Relaxed surfaces of ZnNi7Bi8Mg8 (F-43m)

Miller indices refer to the conventional cell with roughly a = 12.4 Å. A slab's termination, or an adsorbate's site, needn't be the most stable one. Unless it was free, the lattice is the bulk crystal's, which may come from another functional.

A (110) slab (16 Bi, 16 Mg, 14 Ni and 2 Zn atoms), relaxed in RPBE with the first 24 atoms held:
48
Lattice="9.0365 0 0 0 12.7795 0 0 0 21.3449" pbc="T T F"
Zn 0 0 9.597
Ni 4.518 -0.001 9.597
Bi 2.341 1.655 9.597
Bi 6.696 1.655 9.597
Mg 2.232 4.811 9.597
Mg 6.804 4.811 9.597
Ni 0 6.39 9.597
Ni 4.518 6.391 9.597
Bi 2.244 7.976 9.597
Bi 6.793 7.976 9.597
Mg 2.367 11.106 9.597
Mg 6.67 11.106 9.597
Mg 4.518 8.063 11.748
Bi 4.518 4.735 11.774
Bi 0 4.803 11.84
Mg 0 7.968 11.829
Mg 4.518 1.578 11.883
Ni 2.258 3.195 11.857
Ni 6.778 3.195 11.857
Ni 2.26 9.585 11.855
Ni 6.776 9.585 11.855
Bi 0 11.124 11.938
Bi 4.518 11.193 11.871
Mg 0 1.673 11.963
Bi 0 11.164 7.147
Bi 4.518 11.203 7.239
Mg 0 1.775 7.342
Bi 0 4.844 7.26
Bi 4.518 4.811 7.305
Mg 4.518 1.687 7.409
Ni 2.263 3.319 7.507
Ni 6.774 3.319 7.507
Mg 0 8.086 7.469
Mg 4.518 8.123 7.503
Ni 2.248 9.688 7.508
Ni 6.788 9.688 7.508
Ni 0 6.485 13.902
Ni 0 0.113 13.951
Ni 4.518 0.135 13.955
Mg 2.196 4.897 13.955
Mg 6.84 4.897 13.955
Mg 2.282 11.327 13.99
Mg 6.755 11.327 13.99
Bi 2.258 1.639 14.21
Bi 6.778 1.639 14.21
Zn 4.518 6.608 14.249
Bi 2.102 8.122 14.22
Bi 6.934 8.122 14.22

A (110) slab (16 Bi, 16 Mg, 14 Ni and 2 Zn atoms), relaxed in RPBE with the first 24 atoms held:
48
Lattice="9.0365 0 0 0 12.7795 0 0 0 21.3449" pbc="T T F"
Bi 0 11.164 5.897
Bi 0 4.844 6.01
Bi 4.518 11.203 5.989
Mg 0 1.775 6.092
Bi 4.518 4.811 6.055
Mg 4.518 1.687 6.159
Mg 0 8.086 6.219
Ni 2.263 3.319 6.257
Ni 6.774 3.319 6.257
Mg 4.518 8.123 6.253
Ni 2.248 9.688 6.258
Ni 6.788 9.688 6.258
Zn 0 0 8.347
Ni 4.518 -0.001 8.347
Bi 2.341 1.655 8.347
Bi 6.696 1.655 8.347
Mg 2.232 4.811 8.347
Mg 6.804 4.811 8.347
Ni 0 6.39 8.347
Ni 4.518 6.391 8.347
Bi 2.244 7.976 8.347
Bi 6.793 7.976 8.347
Mg 2.367 11.106 8.347
Mg 6.67 11.106 8.347
Mg 4.518 1.642 10.628
Bi 0 4.805 10.558
Bi 4.518 4.774 10.583
Mg 0 8.017 10.55
Mg 4.518 8.026 10.611
Ni 2.28 9.555 10.649
Ni 6.757 9.555 10.649
Bi 4.518 11.194 10.634
Mg 0 1.724 10.713
Ni 2.273 3.192 10.655
Ni 6.764 3.192 10.655
Bi 0 11.129 10.712
Ni 0 6.497 12.617
Ni 0 0.129 12.696
Ni 4.518 0.152 12.694
Mg 2.173 4.909 12.719
Mg 6.864 4.909 12.719
Mg 2.285 11.337 12.746
Mg 6.751 11.337 12.746
Bi 2.256 1.643 12.974
Bi 6.78 1.643 12.974
Bi 2.09 8.121 13.001
Bi 6.946 8.121 13.001
Zn 4.518 6.593 13.117

A (110) slab (16 Bi, 16 Mg, 14 Ni and 2 Zn atoms), relaxed in RPBE with the first 24 atoms held:
48
Lattice="9.0365 0 0 0 12.7795 0 0 0 21.3449" pbc="T T F"
Zn 4.518 6.608 5.846
Bi 2.258 1.639 5.885
Bi 6.778 1.639 5.885
Bi 2.102 8.122 5.875
Bi 6.934 8.122 5.875
Ni 0 0.113 6.144
Ni 4.518 0.135 6.14
Mg 2.196 4.897 6.14
Mg 6.84 4.897 6.14
Mg 2.282 11.327 6.105
Mg 6.755 11.327 6.105
Ni 0 6.485 6.193
Mg 0 1.673 8.132
Mg 4.518 1.578 8.212
Ni 2.258 3.195 8.238
Ni 6.778 3.195 8.238
Ni 2.26 9.585 8.24
Ni 6.776 9.585 8.24
Bi 0 11.124 8.157
Bi 4.518 11.193 8.224
Bi 4.518 4.735 8.321
Bi 0 4.803 8.255
Mg 0 7.968 8.266
Mg 4.518 8.063 8.347
Bi 2.323 1.67 10.509
Bi 6.714 1.67 10.509
Mg 2.24 4.848 10.51
Mg 6.797 4.848 10.51
Ni 4.518 6.373 10.535
Bi 2.248 7.991 10.511
Bi 6.788 7.991 10.511
Mg 2.394 11.158 10.498
Mg 6.642 11.158 10.498
Ni 4.518 0.011 10.56
Ni 0 6.37 10.552
Zn 0 12.694 10.598
Ni 2.26 3.334 12.597
Ni 6.777 3.334 12.597
Mg 0 8.1 12.626
Mg 4.518 8.138 12.598
Ni 2.252 9.707 12.587
Ni 6.784 9.707 12.587
Mg 4.518 1.714 12.683
Mg 0 1.787 12.763
Bi 4.518 4.819 12.818
Bi 0 4.849 12.86
Bi 4.518 11.212 12.882
Bi 0 11.149 13.016

A (110) slab with H added as an adsorbate (16 Bi, 1 H, 16 Mg, 14 Ni and 2 Zn atoms), relaxed in RPBE with the first 24 atoms held:
49
Lattice="9.0365 0 0 0 12.7795 0 0 0 21.3449" pbc="T T F"
Bi 0 11.164 5.897
Bi 0 4.844 6.01
Bi 4.518 11.203 5.989
Mg 0 1.775 6.092
Bi 4.518 4.811 6.055
Mg 4.518 1.687 6.159
Mg 0 8.086 6.219
Ni 2.263 3.319 6.257
Ni 6.774 3.319 6.257
Mg 4.518 8.123 6.253
Ni 2.248 9.688 6.258
Ni 6.788 9.688 6.258
Zn 0 0 8.347
Ni 4.518 -0.001 8.347
Bi 2.341 1.655 8.347
Bi 6.696 1.655 8.347
Mg 2.232 4.811 8.347
Mg 6.804 4.811 8.347
Ni 0 6.39 8.347
Ni 4.518 6.391 8.347
Bi 2.244 7.976 8.347
Bi 6.793 7.976 8.347
Mg 2.367 11.106 8.347
Mg 6.67 11.106 8.347
Bi 0 4.811 10.496
Mg 4.518 1.647 10.627
Bi 4.518 4.768 10.597
Mg 0 7.966 10.617
Mg 4.518 8.034 10.612
Ni 2.274 9.549 10.634
Ni 6.763 9.55 10.634
Bi 4.518 11.184 10.623
Mg 0 1.726 10.717
Ni 2.256 3.215 10.659
Ni 6.78 3.215 10.659
Bi 0 11.099 10.704
Ni 0 0.125 12.686
Ni 4.518 0.132 12.674
Mg 2.281 11.32 12.725
Mg 6.755 11.32 12.725
Mg 2.063 4.83 12.814
Mg 6.973 4.829 12.815
Ni 9.035 6.39 12.802
Bi 2.267 1.605 12.965
Bi 6.769 1.605 12.966
Bi 2.102 8.097 12.967
Bi 6.933 8.096 12.966
Zn 4.518 6.526 13.071
H 0.003 5.038 13.603

A (110) slab with H added as an adsorbate (16 Bi, 1 H, 16 Mg, 14 Ni and 2 Zn atoms), relaxed in RPBE with the first 24 atoms held:
49
Lattice="9.0365 0 0 0 12.7795 0 0 0 21.3449" pbc="T T F"
Zn 4.518 6.608 5.846
Bi 2.258 1.639 5.885
Bi 6.778 1.639 5.885
Bi 2.102 8.122 5.875
Bi 6.934 8.122 5.875
Ni 0 0.113 6.144
Ni 4.518 0.135 6.14
Mg 2.196 4.897 6.14
Mg 6.84 4.897 6.14
Mg 2.282 11.327 6.105
Mg 6.755 11.327 6.105
Ni 0 6.485 6.193
Mg 0 1.673 8.132
Mg 4.518 1.578 8.212
Ni 2.258 3.195 8.238
Ni 6.778 3.195 8.238
Ni 2.26 9.585 8.24
Ni 6.776 9.585 8.24
Bi 0 11.124 8.157
Bi 4.518 11.193 8.224
Bi 4.518 4.735 8.321
Bi 0 4.803 8.255
Mg 0 7.968 8.266
Mg 4.518 8.063 8.347
Bi 6.715 1.669 10.433
Bi 2.338 1.66 10.545
Mg 2.237 4.85 10.525
Ni 4.52 6.372 10.516
Ni 9.028 6.37 10.531
Bi 2.244 7.987 10.501
Bi 6.785 7.974 10.511
Mg 2.391 11.16 10.493
Mg 6.655 11.157 10.499
Ni 4.535 0.021 10.572
Mg 6.791 4.813 10.57
Zn 0.004 12.711 10.615
Ni 2.246 3.311 12.605
Mg 4.514 8.113 12.586
Mg 9.034 8.083 12.61
Ni 2.251 9.696 12.572
Ni 6.78 9.709 12.584
Ni 6.763 3.209 12.735
Mg 4.647 1.675 12.751
Bi 4.521 4.793 12.786
Bi 9.013 4.822 12.82
Mg 8.919 1.755 12.856
Bi 4.51 11.166 12.872
Bi 0.006 11.106 13.02
H 6.747 1.884 13.575
